Relaxed structures from a DFT study of rutile TiO2 with 2 Al for Ti and 1 O vacancy in 16 formula units; lowest arrangement found, (110) film at +1% biaxial strain

They can include metastable forms, forms that only their symmetry keeps from distorting, and reference structures, such as a clean host or a free molecule. Many lattices were held, and may come from another functional. Learned potentials proposed many of the starting structures, and made any amorphous part.

A crystal, started in the rutile structure (Al2Ti14O31), relaxed in PBEsol while clamped as a (110) film:
{"group": "Cm", "cell": {"a": 11.849, "b": 12.956, "c": 8.799, "beta": 132.32}, "sites": [["Al", "2a", 0.1289, 0, 0.4877], ["Al", "2a", 0.3714, 0, 0.4878], ["O", "2a", 0.0948, 0.5, 0.703], ["O", "2a", 0.1217, 0, 0.7035], ["O", "2a", 0.1553, 0, 0.2975], ["O", "2a", 0.3432, 0, 0.6733], ["O", "2a", 0.3437, 0.5, 0.6738], ["O", "2a", 0.411, 0, 0.3133], ["O", "2a", 0.4151, 0.5, 0.3126], ["O", "4b", 0.1009, 0.2472, 0.1898], ["O", "4b", 0.1291, 0.3509, 0.4936], ["O", "4b", 0.1293, 0.1503, 0.4941], ["O", "4b", 0.1301, 0.0966, 0.994], ["O", "4b", 0.1308, 0.4039, 0.0096], ["O", "4b", 0.1563, 0.2499, 0.8002], ["O", "4b", 0.3511, 0.2501, 0.1899], ["O", "4b", 0.3763, 0.4034, 0.9936], ["O", "4b", 0.378, 0.1512, 0.4939], ["O", "4b", 0.3787, 0.3514, 0.4923], ["O", "4b", 0.391, 0.0963, 0.0095], ["O", "4b", 0.4064, 0.2495, 0.8003], ["Ti", "2a", 0.0139, 0, 0.0161], ["Ti", "2a", 0.1357, 0.5, 0.5448], ["Ti", "2a", 0.2644, 0.5, 0.0289], ["Ti", "2a", 0.2759, 0, 0.0285], ["Ti", "2a", 0.4227, 0.5, 0.5455], ["Ti", "2a", 0.4783, 0, 0.9449], ["Ti", "4b", 0.1231, 0.247, 0.9957], ["Ti", "4b", 0.2428, 0.2458, 0.4944], ["Ti", "4b", 0.3736, 0.2529, 0.9959], ["Ti", "4b", 0.4928, 0.2495, 0.4947]]}

A crystal, started in the rutile structure (Al2Ti14O31), relaxed in r2SCAN+rVV10 while clamped as a (110) film:
{"group": "Cm", "cell": {"a": 11.881, "b": 12.926, "c": 8.795, "beta": 132.48}, "sites": [["Al", "2a", 0.129, 0, 0.4882], ["Al", "2a", 0.371, 0, 0.4882], ["O", "2a", 0.0938, 0.5, 0.7025], ["O", "2a", 0.1212, 0, 0.703], ["O", "2a", 0.1551, 0, 0.2981], ["O", "2a", 0.3428, 0, 0.6734], ["O", "2a", 0.3438, 0.5, 0.6751], ["O", "2a", 0.4091, 0, 0.3132], ["O", "2a", 0.4159, 0.5, 0.3127], ["O", "4b", 0.1004, 0.2466, 0.1896], ["O", "4b", 0.1278, 0.3508, 0.4927], ["O", "4b", 0.1289, 0.1502, 0.4944], ["O", "4b", 0.1293, 0.0967, 0.9933], ["O", "4b", 0.1309, 0.4037, 0.0108], ["O", "4b", 0.1557, 0.25, 0.8002], ["O", "4b", 0.3504, 0.25, 0.1897], ["O", "4b", 0.3757, 0.4033, 0.9931], ["O", "4b", 0.3774, 0.151, 0.4942], ["O", "4b", 0.3779, 0.3513, 0.492], ["O", "4b", 0.3914, 0.0963, 0.0107], ["O", "4b", 0.4059, 0.2493, 0.8005], ["Ti", "2a", 0.0136, 0, 0.0158], ["Ti", "2a", 0.1353, 0.5, 0.5447], ["Ti", "2a", 0.2646, 0.5, 0.0288], ["Ti", "2a", 0.2755, 0, 0.0286], ["Ti", "2a", 0.422, 0.5, 0.5452], ["Ti", "2a", 0.4785, 0, 0.9456], ["Ti", "4b", 0.1265, 0.2472, 0.9958], ["Ti", "4b", 0.2441, 0.245, 0.494], ["Ti", "4b", 0.3767, 0.2528, 0.9954], ["Ti", "4b", 0.4939, 0.2493, 0.4942]]}

A crystal, started in the rutile structure (Al2Ti14O31), relaxed in LDA while clamped as a (110) film:
{"group": "Cm", "cell": {"a": 11.766, "b": 12.839, "c": 8.722, "beta": 132.41}, "sites": [["Al", "2a", 0.1283, 0, 0.4877], ["Al", "2a", 0.3706, 0, 0.4877], ["O", "2a", 0.0938, 0.5, 0.7041], ["O", "2a", 0.1222, 0, 0.7045], ["O", "2a", 0.1541, 0, 0.2966], ["O", "2a", 0.3427, 0, 0.6739], ["O", "2a", 0.344, 0.5, 0.676], ["O", "2a", 0.4104, 0, 0.3133], ["O", "2a", 0.4143, 0.5, 0.3128], ["O", "4b", 0.1005, 0.2471, 0.1898], ["O", "4b", 0.1281, 0.351, 0.4936], ["O", "4b", 0.1283, 0.1505, 0.494], ["O", "4b", 0.1295, 0.0967, 0.9934], ["O", "4b", 0.1305, 0.4034, 0.01], ["O", "4b", 0.1557, 0.2499, 0.8001], ["O", "4b", 0.3507, 0.2501, 0.1901], ["O", "4b", 0.3754, 0.4033, 0.993], ["O", "4b", 0.3773, 0.1512, 0.494], ["O", "4b", 0.3777, 0.3514, 0.4925], ["O", "4b", 0.391, 0.0966, 0.0101], ["O", "4b", 0.4058, 0.2496, 0.8002], ["Ti", "2a", 0.0122, 0, 0.0134], ["Ti", "2a", 0.1349, 0.5, 0.5449], ["Ti", "2a", 0.2643, 0.5, 0.0274], ["Ti", "2a", 0.2741, 0, 0.0272], ["Ti", "2a", 0.422, 0.5, 0.5455], ["Ti", "2a", 0.4789, 0, 0.9466], ["Ti", "4b", 0.1269, 0.2478, 0.9958], ["Ti", "4b", 0.2452, 0.2456, 0.4944], ["Ti", "4b", 0.3772, 0.2522, 0.9957], ["Ti", "4b", 0.4951, 0.2497, 0.4946]]}
